Relaxed surfaces of Nb7N9 (P3121)

Miller indices refer to the conventional cell with roughly a = 9.2 Å, c = 7.5 Å. A slab's termination, or an adsorbate's site, needn't be the most stable one. Unless it was free, the lattice is the bulk crystal's, which may come from another functional.

A (03-32) slab (135 N and 105 Nb atoms), relaxed in r2SCAN:
240
Lattice="9.1716 0 0 0 27.6096 0 0 0 23.8646" pbc="T T F"
N 6.772 26.29 7.3
N 3.73 1.437 7.404
N 0.452 4.773 7.449
N 0.486 13.74 7.409
N 6.795 19.915 7.377
N 3.477 23.126 7.432
N 6.629 4.581 7.464
N 6.617 7.749 7.452
N 6.582 10.764 7.479
N 6.588 13.841 7.486
N 3.641 16.888 7.516
N 6.774 16.924 7.483
N 0.345 19.988 7.506
N 6.61 23.022 7.508
N 0.307 23.349 7.546
N 0.456 1.558 7.626
N 6.664 1.58 7.555
N 3.671 4.755 7.604
N 3.669 7.61 7.648
N 0.429 10.721 7.595
N 3.617 10.857 7.639
N 0.485 16.757 7.553
N 3.939 19.991 7.581
Nb 4.902 21.799 7.584
N 3.447 26.23 7.592
N 0.484 26.276 7.613
Nb 2.042 0.275 7.668
Nb 5.013 3.023 7.692
N 0.447 7.691 7.664
N 3.479 13.712 7.664
Nb 8.084 15.177 7.704
Nb 2.25 15.507 7.667
Nb 5.118 18.237 7.688
Nb 8.379 18.358 7.705
Nb 8.104 21.301 7.684
Nb 2.051 24.49 7.655
Nb 5.075 27.386 7.747
Nb 8.146 0.078 7.818
Nb 8.277 3.34 7.798
Nb 1.936 6.156 7.771
Nb 5.243 6.17 7.826
Nb 5.013 9.259 7.795
Nb 1.894 12.223 7.782
Nb 8.097 12.28 7.841
Nb 5.215 12.363 7.794
Nb 7.834 24.546 7.753
Nb 8.077 6.189 7.894
Nb 8.151 9.234 7.856
Nb 3.649 20.082 9.522
N 5.015 21.552 9.648
Nb 3.458 23.088 9.582
N 1.979 0.05 9.684
Nb 3.589 1.55 9.694
Nb 3.517 4.41 9.746
N 2.051 6.116 9.728
N 5.158 9.231 9.711
Nb 6.715 13.744 9.705
Nb 3.54 14.053 9.738
N 8.15 15.405 9.711
Nb 0.746 16.771 9.682
Nb 3.596 16.911 9.652
Nb 6.542 16.932 9.662
N 8.215 18.321 9.722
N 5.124 18.539 9.733
Nb 0.459 19.923 9.7
N 2.036 21.459 9.739
N 8.114 21.527 9.681
Nb 0.628 23.051 9.728
Nb 6.38 23.064 9.747
N 8.137 24.558 9.744
N 1.983 24.672 9.747
N 5.142 27.511 9.712
N 8.171 0.11 9.798
Nb 6.463 1.594 9.8
N 2.038 3.117 9.766
N 5.133 3.146 9.818
N 8.148 3.066 9.819
Nb 6.737 4.731 9.756
N 5.053 6.125 9.803
Nb 0.594 7.748 9.822
Nb 3.491 7.832 9.786
N 1.99 9.255 9.811
N 8.183 9.251 9.811
Nb 3.484 10.624 9.78
Nb 0.527 10.789 9.771
N 2.066 12.332 9.782
N 5.055 12.337 9.795
N 8.171 12.263 9.819
N 2.065 15.334 9.787
N 2.059 18.438 9.826
N 5.013 24.542 9.848
N 8.179 6.247 9.874
N 5.137 15.379 9.866
Nb 3.586 25.994 9.889
Nb 0.656 1.715 9.963
Nb 0.445 26.138 9.986
Nb 5.032 9.19 11.699
Nb 5.065 0.102 11.814
Nb 1.94 6.161 11.844
Nb 5.245 18.562 11.824
Nb 8.126 21.29 11.756
Nb 2.199 2.943 11.917
N 0.593 4.658 11.931
N 3.517 4.722 11.917
N 3.644 7.63 11.94
Nb 8.241 9.34 11.856
N 6.625 10.705 11.931
N 3.654 10.839 11.948
Nb 1.862 12.313 11.932
Nb 5.269 12.313 11.932
Nb 8.083 12.313 11.932
N 0.494 13.815 11.912
N 3.654 13.787 11.916
N 6.625 13.921 11.934
N 0.494 16.882 11.853
N 6.606 16.901 11.865
N 3.644 16.996 11.925
Nb 8.136 18.477 11.898
N 3.517 19.904 11.947
N 0.593 19.968 11.934
N 6.6 20.002 11.889
Nb 2.199 21.683 11.948
N 0.455 23.003 11.851
N 3.556 23.062 11.909
N 6.66 23.055 11.903
Nb 8.05 24.731 11.921
N 0.611 26.118 11.932
N 3.584 26.118 11.932
N 6.534 26.118 11.932
Nb 8.05 27.504 11.944
N 0.455 1.623 12.014
N 3.556 1.564 11.956
N 6.66 1.571 11.962
N 6.6 4.624 11.976
Nb 5.245 6.064 12.04
Nb 8.136 6.15 11.967
N 0.494 7.744 12.012
N 6.606 7.725 12
N 0.494 10.811 11.953
Nb 8.241 15.286 12.009
Nb 1.94 18.465 12.02
Nb 8.126 3.336 12.108
Nb 5.065 24.524 12.05
Nb 5.032 15.436 12.166
Nb 0.656 22.911 13.901
Nb 0.445 26.098 13.878
N 5.013 0.084 14.016
N 2.059 6.188 14.039
N 5.137 9.247 13.999
N 8.171 12.364 14.045
Nb 0.594 16.878 14.043
N 8.179 18.379 13.99
N 5.133 21.48 14.046
N 8.148 21.56 14.045
Nb 3.586 26.242 13.976
N 8.137 0.068 14.121
Nb 0.628 1.575 14.137
Nb 6.38 1.562 14.118
N 2.036 3.167 14.125
N 5.124 6.087 14.132
N 8.215 6.305 14.143
N 2.065 9.292 14.077
Nb 3.54 10.573 14.127
N 2.066 12.294 14.083
N 5.055 12.289 14.069
Nb 0.527 13.837 14.094
Nb 3.484 14.002 14.085
N 1.99 15.371 14.053
N 8.183 15.375 14.054
Nb 3.491 16.794 14.079
N 2.051 18.51 14.137
N 5.053 18.501 14.062
Nb 6.737 19.896 14.109
Nb 3.517 20.216 14.119
N 2.038 21.509 14.099
Nb 6.463 23.032 14.064
N 8.171 24.516 14.067
N 1.983 27.563 14.117
N 5.015 3.074 14.217
N 8.114 3.099 14.184
Nb 0.459 4.704 14.165
Nb 3.596 7.715 14.212
Nb 6.542 7.694 14.203
Nb 0.746 7.855 14.182
N 8.15 9.221 14.154
Nb 6.715 10.882 14.159
N 5.158 15.395 14.154
Nb 3.589 23.076 14.17
N 1.979 24.576 14.181
N 5.142 24.725 14.152
Nb 3.458 1.538 14.282
Nb 3.649 4.544 14.343
Nb 8.097 12.346 16.023
Nb 8.151 15.392 16.008
Nb 8.077 18.437 15.97
Nb 5.243 18.456 16.039
Nb 8.146 24.548 16.047
Nb 7.834 0.08 16.112
Nb 5.215 12.263 16.071
Nb 1.894 12.403 16.083
Nb 5.013 15.367 16.07
Nb 1.936 18.47 16.094
Nb 8.277 21.286 16.067
Nb 5.075 24.849 16.117
Nb 2.051 0.136 16.21
Nb 8.104 3.325 16.181
Nb 8.379 6.268 16.16
Nb 5.118 6.389 16.177
Nb 2.25 9.119 16.198
Nb 8.084 9.449 16.161
N 3.479 10.914 16.201
N 3.617 13.769 16.225
N 0.447 16.935 16.2
N 3.669 17.016 16.217
Nb 5.013 21.603 16.172
N 0.456 23.068 16.239
Nb 2.042 24.351 16.197
N 0.307 1.278 16.319
Nb 4.902 2.827 16.281
N 3.939 4.635 16.284
N 3.641 7.738 16.349
N 0.485 7.869 16.312
N 0.429 13.905 16.269
N 3.671 19.871 16.261
N 6.664 23.046 16.309
N 0.484 25.959 16.252
N 3.447 26.006 16.273
N 3.477 1.5 16.433
N 6.61 1.604 16.357
N 0.345 4.638 16.358
N 6.774 7.702 16.382
N 6.588 10.785 16.378
N 6.582 13.862 16.386
N 6.617 16.877 16.413
N 0.452 19.854 16.415
N 6.629 20.045 16.401
N 6.795 4.711 16.488
N 0.486 10.886 16.456
N 3.73 23.189 16.46
N 6.772 25.945 16.565

A (02-21) slab (81 N and 63 Nb atoms), relaxed in r2SCAN with the first 56 atoms held:
144
Lattice="9.1716 0 0 -4.5858 17.0214 0 0 0 25.3927" pbc="T T F"
N -0.992 13.007 10.796
N 2.075 13.074 10.801
N 5.047 13.096 10.785
Nb 0.54 11.532 10.903
Nb 3.498 11.371 10.978
N -0.98 9.986 11.145
N 1.983 9.986 11.145
N 5.193 9.986 11.145
Nb 3.498 8.601 11.311
Nb 0.54 8.44 11.387
N 2.075 6.898 11.488
N 5.047 6.876 11.504
N -0.992 6.966 11.493
Nb 3.492 5.199 11.757
Nb 6.735 5.524 11.766
N 1.99 3.94 11.851
N 5.116 3.856 11.852
N 8.1 3.837 11.964
N 2.009 0.86 12.229
Nb 0.658 2.542 12.206
N 5.059 0.813 12.267
N 8.18 0.942 12.314
Nb 6.536 2.308 12.255
Nb 3.525 2.425 12.262
N 0.49 14.82 12.736
N 3.648 14.796 12.7
N -2.549 14.911 12.697
Nb -0.927 16.283 12.651
Nb -4.15 16.46 12.71
Nb -1.08 13.315 12.901
Nb 1.854 13.315 12.901
Nb 5.271 13.315 12.901
Nb 5.022 10.169 13.091
N -2.549 11.719 13.105
N 0.49 11.81 13.066
N 3.648 11.834 13.102
Nb -0.927 10.346 13.15
Nb -1.061 7.183 13.539
Nb 1.95 7.3 13.547
N 3.595 8.667 13.487
N 0.473 8.795 13.535
Nb 5.244 7.066 13.596
N 6.595 8.749 13.573
N 3.514 5.772 13.838
Nb 2.149 4.084 14.035
Nb -1.094 4.409 14.044
N 6.575 5.669 13.951
N 0.53 5.753 13.95
N 3.594 2.643 14.309
N 0.461 2.732 14.298
N 6.661 2.71 14.313
Nb 5.126 1.168 14.415
Nb 8.083 1.008 14.49
N -3.979 16.644 14.657
N -0.98 16.644 14.657
N 1.983 16.644 14.657
N 1.975 2.853 7.255
Nb 0.702 4.27 7.35
N -0.809 3.232 7.538
N 4.875 3.238 7.714
Nb 0.438 1.424 7.948
Nb 3.611 1.794 7.908
N 8.103 0.145 7.956
N 2.132 0.172 8.01
N 4.971 0.162 8.008
N 0.502 14.161 8.228
N -2.582 14.245 8.3
Nb 2.098 15.863 8.305
Nb -1.093 15.62 8.381
N 3.48 14.148 8.51
N -2.572 11.221 8.679
N 0.455 11.189 8.757
N 3.641 11.324 8.836
Nb 1.922 12.69 8.799
Nb -1.061 12.761 8.83
Nb 5.194 12.857 8.795
N 0.477 5.47 8.907
N 6.666 8.21 8.999
N 0.45 8.212 9.225
N 3.652 8.18 9.174
Nb -0.998 9.794 9.201
Nb 5.067 9.773 9.203
Nb 5.095 3.756 9.462
N 6.679 5.122 9.488
Nb -1.085 6.741 9.536
Nb 2.092 6.856 9.501
Nb -0.884 3.588 9.594
N 3.63 5.297 9.598
Nb 5.225 6.719 9.589
N 3.619 2.018 9.873
N 0.492 2.148 9.994
N 6.62 2.141 10.037
Nb 1.836 0.541 10.074
Nb 5.276 0.471 10.07
Nb 8.113 0.545 10.056
N -1.062 16.119 10.334
N 1.998 16.041 10.421
Nb -2.449 14.437 10.509
Nb 3.492 14.762 10.522
N -4.08 16.075 10.464
Nb 3.493 15.284 14.799
Nb 0.536 15.132 14.858
N -0.994 13.634 14.98
N 2.081 13.598 15.041
N 5.104 13.594 14.977
Nb 3.658 11.914 15.289
Nb -2.439 12.152 15.268
N -0.974 10.531 15.448
N 5.151 10.487 15.363
N 2.131 10.551 15.557
N 2.107 7.487 15.743
Nb 6.528 8.847 15.742
Nb 0.68 9.1 15.711
Nb 3.827 5.906 15.849
N 5.11 7.431 15.85
N -0.951 7.524 15.779
Nb 0.418 5.833 16.045
Nb 3.612 9.045 15.987
Nb 0.623 2.896 16.226
Nb 3.478 2.909 16.245
Nb 6.681 2.965 16.272
N 2.045 4.543 16.347
N -1.005 4.373 16.369
N 4.952 4.362 16.447
N 5.009 1.498 16.567
N 8.214 1.471 16.591
Nb -4.089 16.891 16.592
Nb -1.013 16.877 16.589
N 2.045 1.405 16.818
Nb -1.054 13.904 16.935
N 3.656 15.335 16.95
Nb 5.169 13.756 16.998
Nb 1.944 14.03 16.999
N 0.455 15.49 17.017
N -2.563 15.438 17.118
Nb -1.015 11.067 17.383
N 3.49 12.541 17.394
Nb 2.13 10.964 17.535
N -2.555 12.382 17.464
N 0.511 12.546 17.536
N -2.178 9.3 17.709
Nb -0.69 8.119 17.814
N 3.427 9.558 17.754
N 0.557 9.593 17.909

A (12-32) slab (135 N and 105 Nb atoms), relaxed in r2SCAN with the first 98 atoms held:
240
Lattice="11.865 0 0 -2.3142 19.692 0 0 0 27.9525" pbc="T T F"
N 0.032 6.151 11.66
Nb 3.711 9.599 11.717
Nb -1.176 15.83 11.657
N 7.219 12.757 11.796
Nb 1.598 17.322 11.765
N 2.518 19.274 11.768
N 2.746 7.494 11.938
N 7.539 0.83 12.001
Nb 6.229 10.772 11.975
N 9.878 14.085 12.044
Nb 10.974 4.269 12.084
N 10.398 2.218 12.278
Nb 2.14 5.439 12.338
N 5.625 8.684 12.279
Nb 9.331 12.212 12.256
N 0.822 15.371 12.328
Nb 4.498 18.46 12.3
Nb 0.051 13.333 12.361
N 1.135 3.514 12.525
N 8.392 10.132 12.546
N 3.567 16.588 12.508
Nb 9.52 0.348 12.707
N 4.038 4.755 12.748
Nb 2.981 14.553 12.682
N 6.475 17.936 12.783
Nb 0.601 1.446 12.928
N -0.705 11.352 12.86
N 9.197 19.203 12.948
N 6.784 6.026 13.047
Nb 10.303 9.194 13.01
Nb 5.588 15.961 13.021
N 2.053 12.683 13.083
N 2.442 0.831 13.223
Nb 1.315 10.718 13.163
Nb 5.95 4.032 13.345
N 9.521 7.318 13.34
N 4.831 13.93 13.267
Nb 8.314 17.098 13.439
N 5.166 2.007 13.515
Nb 8.794 5.326 13.527
N 0.498 8.7 13.522
N 7.559 15.21 13.579
Nb -0.724 18.555 13.691
Nb 4.15 0.042 13.78
N 7.93 3.4 13.805
N 3.161 9.854 13.81
Nb 6.723 13.361 13.772
N -1.54 16.485 13.755
Nb 2.369 7.703 14.004
N 1.262 17.716 14.007
Nb 7.255 1.472 14.064
N 10.764 4.631 14.143
Nb 5.143 9.195 14.112
N 6.063 11.147 14.115
Nb 9.774 2.645 14.322
N 8.769 12.395 14.347
N 3.976 19.059 14.285
N 1.557 5.958 14.39
Nb 0.339 15.834 14.431
N 9.17 0.557 14.626
Nb 1.01 4.085 14.602
Nb 8.043 10.333 14.647
N -0.236 13.783 14.625
Nb 3.596 5.206 14.708
N 4.367 7.244 14.675
Nb 3.37 17.004 14.685
N 0.072 2.005 14.893
N 7.111 8.461 14.855
N 2.365 15.08 14.872
Nb 6.526 6.426 15.029
N 10.02 9.809 15.13
Nb -1.114 11.913 15.053
N 5.269 16.32 15.095
N 2.84 3.225 15.207
N 0.877 11.076 15.295
Nb 1.832 13.012 15.275
Nb 1.983 1.067 15.357
N 5.598 4.556 15.429
Nb 9.133 7.834 15.368
N 8.015 17.591 15.394
Nb 4.86 2.591 15.51
N 8.376 5.803 15.614
N 3.672 12.397 15.57
Nb 7.18 15.598 15.692
N -1.113 18.883 15.687
Nb -0.006 8.971 15.786
N 4.043 0.573 15.869
N -0.761 7.083 15.926
N 6.397 13.572 15.861
Nb -1.84 16.891 15.874
Nb 2.821 10.428 16.038
Nb 10.267 5.234 16.119
N 2.004 8.359 16.102
Nb 5.381 11.607 16.127
N 6.706 1.727 16.157
N 9.16 14.966 16.152
N 4.807 9.589 16.353
Nb 3.599 19.268 16.351
Nb 6.198 0.388 7.488
N 3.171 18.285 7.466
Nb 9.404 1.533 7.592
N 5.901 19.634 7.653
N 11.204 1.145 7.951
N 4.5 15.493 8.15
Nb 2.822 16.441 8.117
Nb 5.277 17.705 8.318
N 2.099 2.389 8.427
N 7.158 16.942 8.513
Nb 1.084 0.49 8.735
N 2.726 11.691 8.795
Nb 3.703 13.441 8.843
N -1.931 18.128 8.8
Nb 3.862 1.527 8.878
N 0.764 19.421 9.017
N 5.592 12.979 9.127
Nb 6.315 15.038 9.122
N 8.858 2.612 9.151
N 10.413 6.198 9.156
N 1.432 7.837 9.236
N 8.33 14.249 9.194
Nb 8.954 16.359 9.206
Nb 2.323 9.776 9.286
N 6.001 1.196 9.366
Nb -0.004 17.539 9.504
Nb 0.442 6.037 9.634
N 4.072 8.982 9.646
N -0.89 15.617 9.582
Nb 2.729 18.839 9.63
Nb 9.695 4.429 9.663
Nb 8.091 0.577 9.802
Nb 7.46 12.424 9.819
N -0.294 3.743 9.895
N 2.065 16.767 9.863
Nb 10.714 1.674 10.005
N 6.884 10.333 9.972
Nb -1.46 13.603 10.029
N 2.35 5.078 10.067
Nb 3.253 7.003 10.128
Nb 1.589 3.003 10.205
N 5.22 6.347 10.23
N 9.393 11.65 10.216
N 4.851 18.258 10.221
N 0.376 12.907 10.317
Nb 5.996 8.486 10.365
N 7.579 19.441 10.516
N 7.912 7.669 10.604
N 0.874 1.111 10.722
N 3.744 2.49 10.651
Nb 8.815 9.635 10.662
N 3.245 14.076 10.666
Nb 6.746 17.306 10.678
Nb 4.317 4.507 10.849
N 10.705 9 10.83
Nb 9.557 18.852 10.825
Nb 2.116 12.26 10.906
N 5.947 15.401 11.013
N 1.662 10.16 11.13
N 6.292 3.723 11.194
Nb 6.961 5.754 11.176
N 8.785 16.801 11.193
Nb 5.639 1.795 11.344
Nb 9.844 7.011 11.284
Nb 0.576 8.207 11.31
Nb 5.189 13.298 11.26
N 8.926 4.978 11.375
N 4.322 11.486 11.475
N -0.388 17.964 11.485
Nb 8.495 13.066 16.386
Nb 8.696 1.058 16.539
N 9.6 3.025 16.464
N 0.14 16.243 16.479
N 7.54 10.95 16.626
Nb -0.866 14.256 16.642
N 0.451 4.301 16.715
Nb 3.852 7.682 16.751
N 2.829 17.511 16.771
N 3.298 5.554 16.907
Nb 6.856 8.917 17.004
N 10.401 12.195 17.002
Nb 2.347 15.63 17.019
Nb 4.884 16.782 16.987
N 5.588 18.769 16.981
Nb 11.493 2.189 17.09
N 5.907 6.943 17.212
N 1.332 13.616 17.233
Nb 7.626 18.014 17.245
N 10.619 0.325 17.293
Nb 2.562 3.597 17.41
N 8.789 8.224 17.417
N 1.683 1.627 17.541
Nb -1.568 19.357 17.518
N 4.439 2.941 17.649
Nb 5.356 4.952 17.625
N 4.133 14.837 17.606
N -0.313 9.459 17.716
N 6.813 16.147 17.743
Nb 3.316 12.654 17.78
Nb 6.103 14.174 17.789
Nb 3.51 0.573 17.852
Nb 10.751 7.483 18.03
N 2.401 10.76 18.029
N 9.531 17.406 17.951
N 7.109 4.092 18.146
N 5.304 12.185 18.196
N 9.867 5.527 18.306
Nb 1.709 8.641 18.308
Nb -0.352 16.685 18.327
N 5.361 0.32 18.352
N 0.244 18.668 18.409
N 7.926 13.298 18.466
Nb 6.33 2.034 18.582
Nb 0.184 4.805 18.59
N 0.848 6.749 18.601
Nb 7.18 11.244 18.574
N 8.258 1.665 18.659
Nb 9.055 3.429 18.722
N 11.068 2.999 18.835
Nb 2.879 6.09 18.841
Nb 9.919 12.681 18.804
N -1.039 14.583 18.786
N 3.651 8.138 18.934
N 1.431 15.866 18.934
Nb 5.537 7.603 19.14
N 6.326 9.481 19.103
Nb 1.006 13.989 19.132
N 1.946 4.189 19.178
Nb 8.373 8.76 19.271
N 9.097 10.755 19.391
N 4.831 5.58 19.58
Nb -0.808 9.827 19.561
N -0.025 11.952 19.582
Nb 1.753 11.231 19.791
N 2.558 13.056 19.897
N 7.449 6.881 19.97
Nb 6.594 4.538 20.059
Nb 9.213 6.179 20.096
N 10.244 7.986 20.104
N 5.982 2.788 20.293
N 1.048 9.426 20.252
N 8.671 4.304 20.514

A (02-21) slab (81 N and 63 Nb atoms), relaxed in r2SCAN with the first 55 atoms held:
144
Lattice="9.1716 0 0 -4.5858 17.0214 0 0 0 25.313" pbc="T T F"
Nb -2.436 14.448 10.625
Nb 3.492 14.773 10.633
N -0.992 13.007 10.898
N 2.075 13.074 10.903
N 5.047 13.096 10.887
Nb 0.54 11.532 11.004
Nb 3.498 11.371 11.079
N -0.98 9.986 11.246
N 1.983 9.986 11.246
N 5.193 9.986 11.246
Nb 3.498 8.601 11.413
Nb 0.54 8.44 11.488
N 2.075 6.898 11.59
N 5.047 6.876 11.606
N -0.992 6.966 11.594
Nb 3.492 5.199 11.859
Nb 6.735 5.524 11.868
N 1.99 3.94 11.952
N 5.116 3.856 11.953
N 8.1 3.837 12.065
N 2.009 0.86 12.331
Nb 0.658 2.542 12.307
N 5.059 0.813 12.369
N 8.18 0.942 12.416
Nb 6.536 2.308 12.357
Nb 3.525 2.425 12.364
N 0.49 14.82 12.838
N 3.648 14.796 12.801
N -2.549 14.911 12.799
Nb -0.927 16.283 12.753
Nb -4.15 16.46 12.812
Nb -1.08 13.315 13.002
Nb 1.854 13.315 13.002
Nb 5.271 13.315 13.002
Nb 5.022 10.169 13.193
N -2.549 11.719 13.206
N 0.49 11.81 13.167
N 3.648 11.834 13.204
Nb -0.927 10.346 13.252
Nb -1.061 7.183 13.641
Nb 1.95 7.3 13.648
N 3.595 8.667 13.589
N 0.473 8.795 13.636
Nb 5.244 7.066 13.698
N 6.595 8.749 13.674
N 3.514 5.772 13.939
Nb 2.149 4.084 14.137
Nb -1.094 4.409 14.146
N 6.575 5.669 14.053
N 0.53 5.753 14.052
N 3.594 2.643 14.41
N 0.461 2.732 14.399
N 6.661 2.71 14.415
Nb 5.126 1.168 14.517
Nb 8.083 1.008 14.592
N 2.053 6.146 7.35
N 4.882 3.314 7.603
Nb 0.762 4.652 7.611
N -0.754 3.314 7.747
N 2.161 3.348 7.709
Nb 3.627 4.838 7.715
N 8.149 0.192 8.044
N 2.179 0.349 8.028
N 5.036 0.172 8.096
Nb 0.417 1.527 8.069
Nb 3.796 1.752 8.076
N 0.505 14.198 8.342
N -2.579 14.283 8.405
Nb 2.144 15.893 8.4
Nb -1.095 15.642 8.46
N 3.484 14.166 8.618
N -2.555 11.238 8.776
N 0.457 11.202 8.863
N 3.651 11.348 8.941
Nb 1.931 12.71 8.903
Nb -1.055 12.79 8.93
Nb 5.214 12.861 8.903
N 6.653 8.217 9.111
N 0.422 8.15 9.3
N 3.646 8.233 9.261
Nb -0.993 9.8 9.307
Nb 5.069 9.77 9.313
N 0.358 5.239 9.378
Nb 2.159 6.875 9.378
N 6.668 5.118 9.648
Nb 5.206 6.691 9.604
Nb 8.163 3.541 9.685
N 3.514 5.188 9.718
Nb -1.133 6.76 9.67
Nb 5.093 3.721 9.751
N 3.642 2.007 10.075
N 0.485 2.17 10.102
Nb 5.282 0.463 10.221
Nb 1.895 0.609 10.159
Nb 8.148 0.551 10.157
N 6.62 2.105 10.15
N -1.058 16.128 10.421
N 2.017 16.043 10.518
N -4.063 16.097 10.573
N 1.981 16.663 14.726
N -4 16.679 14.813
N -1.012 16.655 14.755
Nb 3.489 15.281 14.904
Nb 0.543 15.15 14.955
N 2.077 13.593 15.132
N 5.051 13.573 15.091
N -1.012 13.653 15.081
Nb 3.598 11.862 15.425
Nb -2.486 12.16 15.395
N 5.167 10.443 15.498
N -1.014 10.538 15.63
N 2.065 10.492 15.648
Nb 6.524 8.782 15.687
N 5.08 7.408 15.93
N 2.047 7.466 15.92
N -0.935 7.562 15.871
Nb 3.77 5.872 15.968
Nb 3.597 9.02 16.04
Nb 0.638 9.103 15.993
Nb 0.35 5.907 16.066
Nb 0.633 2.911 16.327
Nb 3.47 2.916 16.341
Nb 6.641 2.999 16.369
N -1.002 4.38 16.448
N 2.02 4.57 16.436
N 4.962 4.368 16.547
N 5.003 1.496 16.668
N 8.205 1.506 16.689
Nb -4.111 16.92 16.725
Nb -1.022 16.918 16.679
N 2.028 1.422 16.932
Nb -1.108 13.956 17.026
Nb 5.192 13.778 17.1
Nb 1.989 14.095 17.081
N 3.632 15.374 17.065
N 0.437 15.508 17.101
N -2.596 15.451 17.238
Nb -0.863 11.217 17.507
N 3.491 12.573 17.488
N -2.535 12.386 17.617
N 0.532 12.597 17.62
Nb 2.203 10.926 17.653
N 3.45 9.515 17.848
N 0.422 9.698 17.859

A (01-11) slab (54 N and 42 Nb atoms), relaxed in r2SCAN with the first 35 atoms held:
96
Lattice="9.1716 0 0 -4.5858 10.943 0 0 0 25.5944" pbc="T T F"
N -0.98 2.589 10.838
N 1.983 2.589 10.838
N 5.193 2.589 10.838
Nb 3.498 3.954 11.125
Nb 0.54 4.131 11.105
N -0.992 5.561 11.478
N 2.075 5.624 11.504
N 5.047 5.65 11.496
Nb -2.436 7.014 11.682
Nb 3.492 7.319 11.795
N -1.071 8.676 12.036
N 1.99 8.542 12.11
N 5.116 8.622 12.137
Nb 0.658 9.979 12.223
Nb 3.525 10.108 12.207
Nb -2.636 10.217 12.251
N 3.595 0.587 12.634
N 6.595 0.637 12.741
N 0.473 0.694 12.72
Nb 5.022 2.138 12.741
Nb -0.927 2.286 12.854
N 0.49 3.699 13.243
N 6.623 3.601 13.251
N 3.648 3.71 13.285
Nb -1.08 5.178 13.57
Nb 1.854 5.178 13.57
Nb 5.271 5.178 13.57
N 3.648 6.645 13.855
N 0.49 6.656 13.897
N -2.549 6.754 13.89
Nb -0.927 8.069 14.287
Nb 5.022 8.218 14.4
N -2.577 9.718 14.4
N 0.473 9.662 14.421
N 3.595 9.768 14.507
N 5.069 9.762 7.627
N 2.092 9.454 7.717
Nb 3.742 8.382 7.796
N -1.024 9.734 7.915
Nb 1.991 0.046 8.27
N 6.607 1.589 8.252
Nb 0.597 10.866 8.272
Nb 8.088 0.082 8.383
N 3.687 1.474 8.442
N 0.45 1.578 8.44
Nb -1.007 2.971 8.923
Nb 5.059 2.962 8.93
N 6.619 4.529 8.878
N 0.473 4.485 8.965
N 3.651 4.56 9.073
Nb 1.968 5.79 9.433
Nb -1.015 5.968 9.532
Nb 5.299 5.969 9.492
N 0.545 7.418 9.479
N -2.551 7.487 9.475
N 3.591 7.515 9.597
Nb -1.031 8.739 9.77
Nb 2.084 9.027 9.918
N -2.524 10.501 10.173
N 0.468 10.453 10.202
N 3.553 10.608 10.28
Nb 0.59 1.134 10.578
Nb 3.48 1.223 10.574
Nb 3.546 0.237 14.901
Nb 6.523 0.193 14.883
Nb 0.692 0.348 14.902
N 5.127 1.749 14.967
N 1.996 1.791 15.047
N 8.123 1.705 15.093
Nb 3.512 3 15.314
Nb 6.737 3.363 15.428
N 5.033 4.684 15.618
N 2.046 4.757 15.674
N -0.991 4.859 15.69
Nb 3.456 6.438 16.015
Nb 0.593 6.411 16.17
N -0.799 7.849 16.174
N 5.173 7.715 16.414
N 2.044 7.902 16.484
Nb 3.585 9.289 16.5
Nb 0.523 9.503 16.506
N -0.985 10.75 16.969
N 2.152 10.816 17.028
N -4.162 10.879 16.956
Nb 2.187 1.17 17.091
Nb 8.07 1.445 17.108
N 3.501 2.824 17.45
Nb 5.148 4.163 17.547
N 6.68 2.784 17.58
Nb 2.016 4.335 17.643
Nb -1.046 4.417 17.614
N 0.49 2.849 17.723
N 0.562 5.636 18.001
N 3.604 5.66 18.077
Nb 5.223 6.821 18.145
N 6.609 5.502 18.406
